Relaxed surfaces of BSb4Cu15Te20 (I-4)

Miller indices refer to the conventional cell with roughly a = 13.3 Å, c = 12.0 Å. A slab's termination, or an adsorbate's site, needn't be the most stable one. Unless it was free, the lattice is the bulk crystal's, which may come from another functional.

A (312) slab (3 B, 45 Cu, 12 Sb and 60 Te atoms), relaxed in r2SCAN with the first 40 atoms held:
120
Lattice="11.2006 0 0 1.5667 27.7095 0 0 0 22.4688" pbc="T T F"
Te 3.216 10.168 10.596
Te 8.784 0.617 10.71
Te 2.63 25.337 10.715
Te 1.381 1.677 10.766
Te 5.786 3.187 10.805
Te 2.355 6.228 10.762
Te 10.618 8.771 10.764
Te 7.113 11.725 10.802
Te 11.076 12.803 10.774
Te 4.189 14.381 10.817
Te 11.92 17.383 10.801
Te 9.424 23.843 10.812
Te 6.317 7.202 10.862
Te 4.938 18.683 10.933
Te 8.534 19.893 10.941
Te 1.486 21.242 11.048
Te 5.655 22.408 10.967
Te 9.578 4.601 11.098
Te 8.001 15.727 11.056
Te 6.412 26.755 11.155
Cu 4.007 7.96 11.624
Cu 0.918 10.638 11.613
Cu 4.703 12.001 11.646
Sb 3.149 3.676 11.688
Cu 11.201 6.475 11.723
Cu 8.792 13.402 11.723
Sb 1.566 14.854 11.728
Cu 5.609 16.331 11.679
Cu 2.509 18.996 11.68
B 6.384 20.329 11.723
Cu 10.247 21.62 11.729
Cu 3.244 23.015 11.668
Cu 7.116 24.361 11.746
Sb 11.228 25.837 11.689
Cu 3.975 27.257 11.723
Cu 6.483 0.932 11.816
Cu 10.336 2.29 11.843
Sb 8.024 9.241 11.788
Cu 9.538 17.66 11.763
Cu 7.195 5.018 11.872
Te 11.901 23.705 7.219
Te 8.899 26.312 7.247
Te 3.942 1.578 7.272
Te 7.874 2.717 7.287
Te 0.946 4.26 7.277
Te 8.731 7.213 7.315
Te 10.635 15.142 7.253
Te 7.128 18.087 7.291
Te 4.116 20.733 7.304
Te 5.283 9.728 7.422
Te 2.503 12.175 7.441
Te 6.227 13.603 7.378
Te 10.979 19.232 7.392
Te 0.013 0.039 7.47
Te 4.797 5.628 7.548
Te 1.762 8.549 7.545
Te 4.693 24.761 7.463
Te 9.537 11.106 7.589
Te 3.241 16.558 7.706
Te 7.95 22.132 7.756
Cu 8.817 0.498 8.14
Cu 1.556 1.924 8.2
Cu 5.575 3.31 8.244
Cu 2.42 6.156 8.204
Cu 10.508 8.849 8.211
Cu 11.293 12.817 8.199
Sb 8.042 15.621 8.224
Sb 1.535 21.24 8.232
Cu 9.554 24.019 8.245
Cu 2.329 25.451 8.172
Sb 9.576 4.718 8.258
Cu 6.336 7.5 8.283
B 3.205 10.167 8.343
Cu 7.099 11.378 8.255
Cu 3.911 14.183 8.261
Cu 12.022 17.057 8.259
Sb 6.377 26.832 8.321
Cu 4.782 18.455 8.355
Cu 8.686 19.815 8.383
Cu 5.565 22.544 8.412
Te 6.412 20.352 13.997
Te 4.111 7.841 14.185
Te 0.846 10.666 14.183
Te 4.811 11.984 14.219
Te 11.197 6.522 14.275
Te 8.892 13.354 14.288
Te 5.626 16.241 14.259
Te 9.642 17.56 14.336
Te 2.482 18.995 14.269
Te 10.393 21.778 14.299
Te 3.218 23.177 14.254
Te 7.241 24.636 14.329
Te 3.972 27.445 14.29
Te 6.584 1.18 14.429
Te 10.162 2.403 14.437
B 8.007 2.83 14.515
Te 7.273 4.9 14.479
Cu 7.246 18.081 14.528
Cu 4.046 20.878 14.53
Cu 7.95 22.257 14.46
Cu 11.161 0.108 14.604
Cu 4.137 1.483 14.614
Te 3.091 3.715 14.629
Cu 0.667 4.189 14.634
Cu 4.829 5.473 14.557
Cu 8.823 26.519 14.637
Cu 5.622 9.718 14.743
Cu 9.638 11.009 14.724
Cu 2.444 12.475 14.691
Te 1.621 14.795 14.749
Cu 3.221 16.67 14.701
Cu 12.033 23.569 14.721
Te 11.196 25.885 14.663
Cu 8.803 6.836 14.769
Cu 10.399 15.251 14.767
Te 8.012 9.165 14.94
Sb 1.698 8.352 15.552
Sb 6.418 13.857 15.557
Sb 11.249 19.45 15.64
Sb 4.764 25.071 15.616

A (312) slab (3 B, 45 Cu, 12 Sb and 60 Te atoms), relaxed in r2SCAN with the first 60 atoms held:
120
Lattice="11.2006 0 0 1.5667 27.7095 0 0 0 22.4688" pbc="T T F"
Sb 11.249 19.45 5.579
Sb 4.764 25.071 5.603
Sb 1.698 8.352 5.667
Sb 6.418 13.857 5.662
Te 8.012 9.165 6.279
Cu 8.803 6.836 6.45
Cu 5.622 9.718 6.475
Cu 9.638 11.009 6.495
Cu 2.444 12.475 6.528
Te 1.621 14.795 6.47
Cu 10.399 15.251 6.452
Cu 3.221 16.67 6.518
Cu 12.033 23.569 6.498
Cu 11.161 0.108 6.615
Cu 4.137 1.483 6.605
Te 3.091 3.715 6.59
Cu 0.667 4.189 6.585
Te 11.196 25.885 6.556
Cu 8.823 26.519 6.581
B 8.007 2.83 6.704
Te 7.273 4.9 6.739
Cu 4.829 5.473 6.661
Cu 7.246 18.081 6.691
Cu 4.046 20.878 6.688
Te 6.584 1.18 6.789
Te 10.162 2.403 6.782
Cu 7.95 22.257 6.759
Te 11.197 6.522 6.944
Te 8.892 13.354 6.931
Te 9.642 17.56 6.883
Te 2.482 18.995 6.949
Te 10.393 21.778 6.92
Te 7.241 24.636 6.89
Te 3.972 27.445 6.929
Te 4.111 7.841 7.034
Te 0.846 10.666 7.036
Te 4.811 11.984 6.999
Te 5.626 16.241 6.96
Te 3.218 23.177 6.965
Te 6.412 20.352 7.221
Cu 7.195 5.018 9.346
Cu 6.483 0.932 9.403
Cu 10.336 2.29 9.376
Sb 8.024 9.241 9.43
Sb 3.149 3.676 9.53
Cu 11.201 6.475 9.495
Cu 8.792 13.402 9.495
Sb 1.566 14.854 9.491
Cu 5.609 16.331 9.54
Cu 9.538 17.66 9.456
Cu 2.509 18.996 9.539
B 6.384 20.329 9.495
Cu 10.247 21.62 9.49
Cu 7.116 24.361 9.472
Sb 11.228 25.837 9.53
Cu 3.975 27.257 9.495
Cu 4.007 7.96 9.595
Cu 0.918 10.638 9.606
Cu 4.703 12.001 9.572
Cu 3.244 23.015 9.551
Te 6.419 26.759 10.105
Te 9.595 4.627 10.163
Te 8.016 15.73 10.199
Te 1.497 21.262 10.172
Te 4.934 18.675 10.284
Te 8.537 19.895 10.269
Te 5.651 22.409 10.255
Te 5.786 3.181 10.417
Te 6.315 7.228 10.431
Te 4.187 14.382 10.443
Te 11.932 17.382 10.431
Te 8.76 0.627 10.471
Te 1.397 1.684 10.478
Te 2.349 6.252 10.5
Te 10.617 8.771 10.506
Te 3.234 10.19 10.503
Te 7.112 11.706 10.465
Te 11.076 12.789 10.504
Te 9.416 23.837 10.453
Te 2.643 25.323 10.5
B 3.219 10.179 12.769
Cu 8.69 19.826 12.827
Cu 5.573 22.544 12.811
Cu 4.787 18.459 12.866
Sb 6.382 26.824 12.933
Cu 8.818 0.503 13.043
Cu 1.572 1.934 13.045
Cu 5.583 3.302 12.979
Sb 9.59 4.726 13
Cu 2.432 6.15 13.043
Cu 6.347 7.498 13.001
Cu 7.108 11.399 13.013
Cu 3.925 14.196 12.992
Sb 8.052 15.637 13.028
Cu 12.032 17.062 12.973
Sb 1.54 21.247 12.988
Cu 9.566 24.028 13.01
Cu 2.339 25.448 13.041
Cu 10.5 8.862 13.05
Cu 11.285 12.822 13.064
Te 3.248 16.568 13.541
Te 7.957 22.139 13.478
Te 1.782 8.569 13.609
Te 0.014 0.04 13.719
Te 4.808 5.615 13.69
Te 9.535 11.112 13.69
Te 2.515 12.162 13.729
Te 5.266 9.743 13.761
Te 10.981 19.241 13.823
Te 4.694 24.751 13.776
Te 7.885 2.712 13.932
Te 6.239 13.628 13.881
Te 7.132 18.11 13.937
Te 4.119 20.736 13.915
Te 3.954 1.578 13.964
Te 0.96 4.264 13.985
Te 8.743 7.217 13.956
Te 10.647 15.156 13.997
Te 11.917 23.708 14.016
Te 8.917 26.328 13.984

A (312) slab with H2O added as an adsorbate (3 B, 45 Cu, 2 H, 1 O, 12 Sb and 60 Te atoms), relaxed in r2SCAN with the first 60 atoms held:
123
Lattice="11.2006 0 0 1.5667 27.7095 0 0 0 22.4688" pbc="T T F"
Te 3.942 1.578 6.022
Te 7.874 2.717 6.037
Te 0.946 4.26 6.027
Te 10.635 15.142 6.003
Te 7.128 18.087 6.041
Te 11.901 23.705 5.969
Te 8.899 26.312 5.997
Te 8.731 7.213 6.065
Te 6.227 13.603 6.128
Te 10.979 19.232 6.142
Te 4.116 20.733 6.054
Te 0.013 0.039 6.22
Te 5.283 9.728 6.172
Te 2.503 12.175 6.191
Te 4.693 24.761 6.213
Te 4.797 5.628 6.298
Te 1.762 8.549 6.295
Te 9.537 11.106 6.339
Te 3.241 16.558 6.456
Te 7.95 22.132 6.506
Cu 8.817 0.498 6.89
Cu 1.556 1.924 6.95
Cu 11.293 12.817 6.949
Cu 2.329 25.451 6.922
Cu 5.575 3.31 6.994
Sb 9.576 4.718 7.008
Cu 2.42 6.156 6.954
Cu 6.336 7.5 7.033
Cu 10.508 8.849 6.961
Cu 7.099 11.378 7.005
Cu 3.911 14.183 7.011
Sb 8.042 15.621 6.974
Cu 12.022 17.057 7.009
Sb 1.535 21.24 6.982
Cu 9.554 24.019 6.995
B 3.205 10.167 7.093
Cu 4.782 18.455 7.105
Cu 8.686 19.815 7.133
Sb 6.377 26.832 7.071
Cu 5.565 22.544 7.162
Te 3.216 10.168 9.346
Te 8.784 0.617 9.46
Te 1.381 1.677 9.516
Te 2.355 6.228 9.512
Te 10.618 8.771 9.514
Te 11.076 12.803 9.524
Te 2.63 25.337 9.465
Te 5.786 3.187 9.555
Te 6.317 7.202 9.612
Te 7.113 11.725 9.552
Te 4.189 14.381 9.567
Te 11.92 17.383 9.551
Te 9.424 23.843 9.562
Te 4.938 18.683 9.683
Te 8.534 19.893 9.691
Te 5.655 22.408 9.717
Te 9.578 4.601 9.848
Te 8.001 15.727 9.806
Te 1.486 21.242 9.798
Te 6.412 26.755 9.905
Cu 3.994 7.956 10.341
Cu 11.208 6.479 10.441
Cu 0.921 10.631 10.362
Cu 4.711 12.013 10.351
B 6.382 20.322 10.407
Cu 3.249 23.029 10.395
Cu 6.474 0.924 10.526
Cu 8.787 13.397 10.467
Cu 5.608 16.32 10.457
Cu 9.542 17.661 10.477
Cu 2.497 18.989 10.48
Cu 10.233 21.619 10.499
Cu 7.126 24.34 10.549
Cu 3.962 27.248 10.469
Cu 10.358 2.266 10.553
Sb 3.16 3.679 10.574
Cu 7.176 5.031 10.571
Sb 11.226 25.836 10.572
Sb 1.56 14.858 10.729
Sb 8.028 9.249 10.755
Te 6.428 20.283 12.697
Te 4.077 7.883 12.881
Te 0.725 10.745 12.913
Te 4.679 11.933 12.925
Te 11.078 6.594 12.995
Te 8.888 13.274 13.014
Te 5.504 16.187 13.015
Te 9.669 17.357 13.035
Te 2.485 18.823 13.043
Te 3.222 23.098 12.984
Te 3.98 27.458 13.035
Te 6.587 1.216 13.147
Cu 7.257 17.953 13.133
Te 10.403 21.715 13.063
Te 7.271 24.622 13.108
Te 10.187 2.434 13.155
B 8.024 2.878 13.229
Te 7.265 4.944 13.154
Cu 4.028 20.756 13.219
Cu 7.947 22.216 13.157
Cu 11.154 0.114 13.368
Cu 4.119 1.551 13.378
Cu 0.666 4.28 13.365
Cu 8.836 26.545 13.408
Te 3.111 3.817 13.512
Cu 12.035 23.539 13.476
Cu 5.668 9.712 13.588
Cu 9.467 10.85 13.565
Cu 2.33 12.572 13.602
Cu 3.071 16.442 13.644
Te 11.207 25.87 13.57
Cu 8.694 6.991 13.666
Cu 10.545 15.062 13.669
Cu 4.835 5.613 13.807
Sb 1.652 8.418 14.223
Sb 6.368 13.775 14.227
Sb 11.211 19.316 14.342
Sb 4.751 25.04 14.332
Te 7.895 9.177 14.554
Te 1.604 14.715 14.63
H 5.829 7.222 15.616
O 5.375 6.383 15.794
H 6.039 5.837 16.228

A (312) slab with H2O added as an adsorbate (3 B, 45 Cu, 2 H, 1 O, 12 Sb and 60 Te atoms), relaxed in r2SCAN with the first 60 atoms held:
123
Lattice="11.2006 0 0 1.5667 27.7095 0 0 0 22.4688" pbc="T T F"
Sb 11.249 19.45 5.579
Sb 4.764 25.071 5.603
Sb 1.698 8.352 5.667
Sb 6.418 13.857 5.662
Te 8.012 9.165 6.279
Cu 8.803 6.836 6.45
Cu 5.622 9.718 6.475
Cu 9.638 11.009 6.495
Cu 2.444 12.475 6.528
Te 1.621 14.795 6.47
Cu 10.399 15.251 6.452
Cu 3.221 16.67 6.518
Cu 12.033 23.569 6.498
Cu 11.161 0.108 6.615
Cu 4.137 1.483 6.605
Te 3.091 3.715 6.59
Cu 0.667 4.189 6.585
Te 11.196 25.885 6.556
Cu 8.823 26.519 6.581
B 8.007 2.83 6.704
Te 7.273 4.9 6.739
Cu 4.829 5.473 6.661
Cu 7.246 18.081 6.691
Cu 4.046 20.878 6.688
Te 6.584 1.18 6.789
Te 10.162 2.403 6.782
Cu 7.95 22.257 6.759
Te 11.197 6.522 6.944
Te 8.892 13.354 6.931
Te 9.642 17.56 6.883
Te 2.482 18.995 6.949
Te 10.393 21.778 6.92
Te 7.241 24.636 6.89
Te 3.972 27.445 6.929
Te 4.111 7.841 7.034
Te 0.846 10.666 7.036
Te 4.811 11.984 6.999
Te 5.626 16.241 6.96
Te 3.218 23.177 6.965
Te 6.412 20.352 7.221
Cu 7.195 5.018 9.346
Cu 6.483 0.932 9.403
Cu 10.336 2.29 9.376
Sb 8.024 9.241 9.43
Sb 3.149 3.676 9.53
Cu 11.201 6.475 9.495
Cu 8.792 13.402 9.495
Sb 1.566 14.854 9.491
Cu 5.609 16.331 9.54
Cu 9.538 17.66 9.456
Cu 2.509 18.996 9.539
B 6.384 20.329 9.495
Cu 10.247 21.62 9.49
Cu 7.116 24.361 9.472
Sb 11.228 25.837 9.53
Cu 3.975 27.257 9.495
Cu 4.007 7.96 9.595
Cu 0.918 10.638 9.606
Cu 4.703 12.001 9.572
Cu 3.244 23.015 9.551
Te 6.42 26.759 10.102
Te 9.596 4.627 10.162
Te 1.497 21.261 10.171
Te 8.017 15.731 10.259
Te 4.932 18.675 10.28
Te 8.538 19.895 10.263
Te 5.65 22.409 10.256
Te 5.785 3.181 10.418
Te 6.315 7.228 10.431
Te 4.189 14.382 10.443
Te 11.931 17.383 10.417
Te 8.761 0.626 10.468
Te 1.399 1.684 10.479
Te 2.349 6.251 10.501
Te 10.615 8.772 10.506
Te 3.235 10.188 10.502
Te 7.111 11.706 10.463
Te 11.077 12.788 10.497
Te 9.416 23.836 10.456
Te 2.64 25.323 10.497
B 3.232 10.167 12.77
Cu 8.706 19.846 12.819
Cu 5.582 22.544 12.813
Cu 4.783 18.467 12.858
Sb 6.39 26.824 12.93
Cu 8.839 0.493 13.04
Cu 1.586 1.928 13.045
Cu 5.599 3.298 12.985
Sb 9.602 4.718 12.998
Cu 2.453 6.136 13.043
Cu 6.37 7.493 13
Cu 7.125 11.378 13.004
Cu 3.91 14.187 12.987
Cu 12.059 17.076 12.957
Sb 1.544 21.252 12.985
Cu 9.577 24.032 13.013
Cu 2.35 25.445 13.042
Cu 10.516 8.855 13.054
Cu 11.313 12.808 13.055
Sb 8.046 15.616 13.102
Te 7.964 22.148 13.496
Te 1.798 8.555 13.606
Te 3.261 16.565 13.555
Te 0.031 0.039 13.729
Te 4.828 5.612 13.696
Te 9.552 11.107 13.689
Te 2.529 12.141 13.75
Te 5.28 9.73 13.758
Te 10.993 19.245 13.821
Te 4.708 24.755 13.782
Te 7.903 2.703 13.931
Te 6.206 13.579 13.865
Te 7.132 18.144 13.907
Te 4.122 20.74 13.913
Te 3.97 1.574 13.966
Te 0.975 4.257 13.979
Te 8.763 7.206 13.959
Te 10.705 15.15 13.959
Te 11.927 23.712 14.018
Te 8.926 26.331 13.983
O 7.98 15.538 16.307
H 8.917 15.467 16.514
H 7.74 16.438 16.55

A (312) slab (3 B, 45 Cu, 12 Sb and 60 Te atoms), relaxed in r2SCAN with the first 60 atoms held:
120
Lattice="11.2006 0 0 1.5667 27.7095 0 0 0 22.4688" pbc="T T F"
Te 3.942 1.578 6.022
Te 7.874 2.717 6.037
Te 0.946 4.26 6.027
Te 10.635 15.142 6.003
Te 7.128 18.087 6.041
Te 11.901 23.705 5.969
Te 8.899 26.312 5.997
Te 8.731 7.213 6.065
Te 6.227 13.603 6.128
Te 10.979 19.232 6.142
Te 4.116 20.733 6.054
Te 0.013 0.039 6.22
Te 5.283 9.728 6.172
Te 2.503 12.175 6.191
Te 4.693 24.761 6.213
Te 4.797 5.628 6.298
Te 1.762 8.549 6.295
Te 9.537 11.106 6.339
Te 3.241 16.558 6.456
Te 7.95 22.132 6.506
Cu 8.817 0.498 6.89
Cu 1.556 1.924 6.95
Cu 11.293 12.817 6.949
Cu 2.329 25.451 6.922
Cu 5.575 3.31 6.994
Sb 9.576 4.718 7.008
Cu 2.42 6.156 6.954
Cu 6.336 7.5 7.033
Cu 10.508 8.849 6.961
Cu 7.099 11.378 7.005
Cu 3.911 14.183 7.011
Sb 8.042 15.621 6.974
Cu 12.022 17.057 7.009
Sb 1.535 21.24 6.982
Cu 9.554 24.019 6.995
B 3.205 10.167 7.093
Cu 4.782 18.455 7.105
Cu 8.686 19.815 7.133
Sb 6.377 26.832 7.071
Cu 5.565 22.544 7.162
Te 3.216 10.168 9.346
Te 8.784 0.617 9.46
Te 1.381 1.677 9.516
Te 2.355 6.228 9.512
Te 10.618 8.771 9.514
Te 11.076 12.803 9.524
Te 2.63 25.337 9.465
Te 5.786 3.187 9.555
Te 6.317 7.202 9.612
Te 7.113 11.725 9.552
Te 4.189 14.381 9.567
Te 11.92 17.383 9.551
Te 9.424 23.843 9.562
Te 4.938 18.683 9.683
Te 8.534 19.893 9.691
Te 5.655 22.408 9.717
Te 9.578 4.601 9.848
Te 8.001 15.727 9.806
Te 1.486 21.242 9.798
Te 6.412 26.755 9.905
Cu 4.715 12.009 10.345
Cu 11.212 6.486 10.436
Cu 3.995 7.952 10.368
Cu 0.918 10.626 10.36
B 6.383 20.323 10.409
Cu 3.249 23.03 10.392
Cu 6.473 0.924 10.516
Cu 10.357 2.269 10.547
Cu 8.783 13.394 10.462
Cu 5.606 16.319 10.463
Cu 9.539 17.662 10.474
Cu 2.498 18.99 10.48
Cu 10.234 21.619 10.494
Cu 7.126 24.34 10.546
Cu 3.963 27.246 10.465
Sb 3.151 3.669 10.571
Cu 7.166 5.035 10.603
Sb 11.226 25.837 10.585
Sb 8.017 9.235 10.702
Sb 1.559 14.856 10.728
Te 6.431 20.294 12.698
Te 4.098 7.87 12.935
Te 0.877 10.804 12.914
Te 4.664 12.083 12.929
Te 11.161 6.578 12.998
Te 8.937 13.416 13.006
Te 5.502 16.234 13.024
Te 9.685 17.405 13.036
Te 2.482 18.822 13.043
Te 3.219 23.084 12.98
Te 3.96 27.421 13.033
Te 6.575 1.18 13.14
Te 10.407 21.732 13.055
Te 7.26 24.617 13.106
Te 10.16 2.417 13.15
B 7.999 2.84 13.24
Te 7.254 4.915 13.212
Cu 7.273 17.976 13.154
Cu 4.029 20.746 13.222
Cu 7.952 22.22 13.158
Cu 4.802 5.491 13.339
Cu 11.143 0.107 13.387
Cu 4.115 1.483 13.384
Cu 0.644 4.24 13.39
Cu 5.56 9.83 13.433
Cu 9.631 11.031 13.414
Cu 8.837 26.519 13.433
Te 3.069 3.723 13.529
Cu 8.755 6.9 13.508
Cu 12.043 23.544 13.489
Te 11.205 25.864 13.614
Cu 2.337 12.732 13.677
Cu 10.627 15.155 13.724
Cu 3.079 16.457 13.711
Te 7.948 9.237 13.767
Sb 6.414 13.854 14.243
Sb 1.667 8.438 14.258
Sb 11.223 19.353 14.35
Sb 4.741 25.017 14.338
Te 1.614 14.805 14.827

A (312) slab with NH3 added as an adsorbate (3 B, 45 Cu, 3 H, 1 N, 12 Sb and 60 Te atoms), relaxed in r2SCAN with the first 60 atoms held:
124
Lattice="11.2006 0 0 1.5667 27.7095 0 0 0 22.4688" pbc="T T F"
Te 3.942 1.578 6.022
Te 7.874 2.717 6.037
Te 0.946 4.26 6.027
Te 10.635 15.142 6.003
Te 7.128 18.087 6.041
Te 11.901 23.705 5.969
Te 8.899 26.312 5.997
Te 8.731 7.213 6.065
Te 6.227 13.603 6.128
Te 10.979 19.232 6.142
Te 4.116 20.733 6.054
Te 0.013 0.039 6.22
Te 5.283 9.728 6.172
Te 2.503 12.175 6.191
Te 4.693 24.761 6.213
Te 4.797 5.628 6.298
Te 1.762 8.549 6.295
Te 9.537 11.106 6.339
Te 3.241 16.558 6.456
Te 7.95 22.132 6.506
Cu 8.817 0.498 6.89
Cu 1.556 1.924 6.95
Cu 11.293 12.817 6.949
Cu 2.329 25.451 6.922
Cu 5.575 3.31 6.994
Sb 9.576 4.718 7.008
Cu 2.42 6.156 6.954
Cu 6.336 7.5 7.033
Cu 10.508 8.849 6.961
Cu 7.099 11.378 7.005
Cu 3.911 14.183 7.011
Sb 8.042 15.621 6.974
Cu 12.022 17.057 7.009
Sb 1.535 21.24 6.982
Cu 9.554 24.019 6.995
B 3.205 10.167 7.093
Cu 4.782 18.455 7.105
Cu 8.686 19.815 7.133
Sb 6.377 26.832 7.071
Cu 5.565 22.544 7.162
Te 3.216 10.168 9.346
Te 8.784 0.617 9.46
Te 1.381 1.677 9.516
Te 2.355 6.228 9.512
Te 10.618 8.771 9.514
Te 11.076 12.803 9.524
Te 2.63 25.337 9.465
Te 5.786 3.187 9.555
Te 6.317 7.202 9.612
Te 7.113 11.725 9.552
Te 4.189 14.381 9.567
Te 11.92 17.383 9.551
Te 9.424 23.843 9.562
Te 4.938 18.683 9.683
Te 8.534 19.893 9.691
Te 5.655 22.408 9.717
Te 9.578 4.601 9.848
Te 8.001 15.727 9.806
Te 1.486 21.242 9.798
Te 6.412 26.755 9.905
Cu 4.714 12.01 10.345
Cu 3.997 7.952 10.376
Cu 0.918 10.628 10.365
B 6.381 20.323 10.404
Cu 3.246 23.016 10.415
Cu 6.472 0.927 10.494
Cu 10.357 2.28 10.524
Cu 11.212 6.488 10.452
Cu 8.784 13.392 10.467
Cu 5.606 16.32 10.46
Cu 9.54 17.663 10.476
Cu 2.498 18.989 10.482
Cu 10.236 21.621 10.507
Cu 7.122 24.349 10.541
Cu 3.958 27.252 10.487
Sb 3.154 3.669 10.573
Cu 7.171 5.024 10.619
Sb 11.229 25.85 10.647
Sb 8.019 9.229 10.682
Sb 1.559 14.857 10.729
Te 6.405 20.363 12.69
Te 4.12 7.826 12.944
Te 0.885 10.761 12.925
Te 4.693 12.054 12.931
Te 11.194 6.465 13.023
Te 8.953 13.432 13.013
Te 5.514 16.264 13.019
Te 9.675 17.495 13.043
Te 2.496 18.901 13.048
Te 10.47 21.893 13.045
Te 3.098 23.209 12.988
Te 3.884 27.397 13.049
Te 6.602 1.042 13.056
Te 10.22 2.287 13.071
Cu 7.991 22.26 13.069
Te 7.328 24.673 13.079
Te 7.291 4.847 13.187
Cu 7.253 18.042 13.158
Cu 3.99 20.89 13.157
Cu 4.146 1.367 13.423
Cu 4.845 5.451 13.4
Cu 5.588 9.791 13.425
Cu 9.637 11.038 13.412
Cu 0.688 4.111 13.452
Cu 8.783 6.835 13.537
Te 3.14 3.649 13.563
B 8.039 2.707 13.704
Te 7.989 9.194 13.72
Cu 2.359 12.685 13.662
Cu 10.604 15.229 13.689
Cu 3.088 16.523 13.68
Cu 11.958 23.833 13.722
Cu 9.003 26.464 13.732
Cu 12.627 27.664 13.678
Sb 6.417 13.867 14.23
Sb 1.675 8.38 14.254
Sb 11.224 19.471 14.322
Sb 4.791 25.025 14.313
Te 1.624 14.809 14.705
Te 11.193 25.956 14.76
N 8.073 2.605 15.311
H 8.395 1.674 15.59
H 7.145 2.75 15.709
H 8.709 3.295 15.711

A (312) slab with NH3 added as an adsorbate (3 B, 45 Cu, 3 H, 1 N, 12 Sb and 60 Te atoms), relaxed in r2SCAN with the first 60 atoms held:
124
Lattice="11.2006 0 0 1.5667 27.7095 0 0 0 22.4688" pbc="T T F"
Te 3.942 1.578 6.022
Te 7.874 2.717 6.037
Te 0.946 4.26 6.027
Te 10.635 15.142 6.003
Te 7.128 18.087 6.041
Te 11.901 23.705 5.969
Te 8.899 26.312 5.997
Te 8.731 7.213 6.065
Te 6.227 13.603 6.128
Te 10.979 19.232 6.142
Te 4.116 20.733 6.054
Te 0.013 0.039 6.22
Te 5.283 9.728 6.172
Te 2.503 12.175 6.191
Te 4.693 24.761 6.213
Te 4.797 5.628 6.298
Te 1.762 8.549 6.295
Te 9.537 11.106 6.339
Te 3.241 16.558 6.456
Te 7.95 22.132 6.506
Cu 8.817 0.498 6.89
Cu 1.556 1.924 6.95
Cu 11.293 12.817 6.949
Cu 2.329 25.451 6.922
Cu 5.575 3.31 6.994
Sb 9.576 4.718 7.008
Cu 2.42 6.156 6.954
Cu 6.336 7.5 7.033
Cu 10.508 8.849 6.961
Cu 7.099 11.378 7.005
Cu 3.911 14.183 7.011
Sb 8.042 15.621 6.974
Cu 12.022 17.057 7.009
Sb 1.535 21.24 6.982
Cu 9.554 24.019 6.995
B 3.205 10.167 7.093
Cu 4.782 18.455 7.105
Cu 8.686 19.815 7.133
Sb 6.377 26.832 7.071
Cu 5.565 22.544 7.162
Te 3.216 10.168 9.346
Te 8.784 0.617 9.46
Te 1.381 1.677 9.516
Te 2.355 6.228 9.512
Te 10.618 8.771 9.514
Te 11.076 12.803 9.524
Te 2.63 25.337 9.465
Te 5.786 3.187 9.555
Te 6.317 7.202 9.612
Te 7.113 11.725 9.552
Te 4.189 14.381 9.567
Te 11.92 17.383 9.551
Te 9.424 23.843 9.562
Te 4.938 18.683 9.683
Te 8.534 19.893 9.691
Te 5.655 22.408 9.717
Te 9.578 4.601 9.848
Te 8.001 15.727 9.806
Te 1.486 21.242 9.798
Te 6.412 26.755 9.905
Cu 3.997 7.955 10.345
Cu 11.208 6.478 10.442
Cu 0.921 10.63 10.359
Cu 4.711 12.013 10.352
B 6.383 20.322 10.408
Cu 3.249 23.029 10.396
Cu 6.474 0.924 10.527
Cu 8.787 13.397 10.466
Cu 5.608 16.32 10.458
Cu 9.541 17.661 10.477
Cu 2.497 18.989 10.48
Cu 10.233 21.619 10.499
Cu 7.126 24.34 10.549
Cu 3.962 27.247 10.469
Cu 10.358 2.267 10.553
Sb 3.162 3.68 10.56
Cu 7.175 5.034 10.571
Sb 11.226 25.836 10.576
Sb 1.56 14.858 10.729
Sb 8.029 9.25 10.755
Te 6.43 20.283 12.697
Te 4.083 7.854 12.885
Te 0.733 10.756 12.907
Te 4.682 11.931 12.926
Te 11.066 6.594 12.997
Te 8.893 13.281 13.012
Te 5.503 16.187 13.015
Te 9.671 17.357 13.035
Te 2.486 18.822 13.043
Te 3.221 23.099 12.984
Te 3.98 27.463 13.035
Te 6.589 1.218 13.149
Cu 7.258 17.951 13.131
Te 10.404 21.717 13.062
Te 7.273 24.625 13.108
Te 10.185 2.439 13.155
B 8.021 2.888 13.23
Te 7.24 4.944 13.152
Cu 4.028 20.756 13.218
Cu 7.947 22.218 13.154
Cu 11.152 0.119 13.37
Cu 4.12 1.557 13.37
Cu 0.67 4.282 13.351
Cu 8.838 26.547 13.412
Te 3.118 3.829 13.488
Cu 12.035 23.542 13.478
Cu 5.659 9.7 13.571
Cu 9.475 10.856 13.555
Cu 2.336 12.582 13.606
Cu 3.07 16.441 13.649
Te 11.208 25.873 13.584
Cu 8.675 6.982 13.659
Cu 10.555 15.064 13.673
Cu 4.817 5.611 13.992
Sb 1.654 8.42 14.2
Sb 6.372 13.775 14.224
Sb 11.211 19.318 14.34
Sb 4.751 25.042 14.329
Te 7.896 9.184 14.527
Te 1.608 14.717 14.649
H 6.033 6.97 15.778
N 5.326 6.244 15.887
H 4.555 6.657 16.401
H 5.729 5.52 16.473
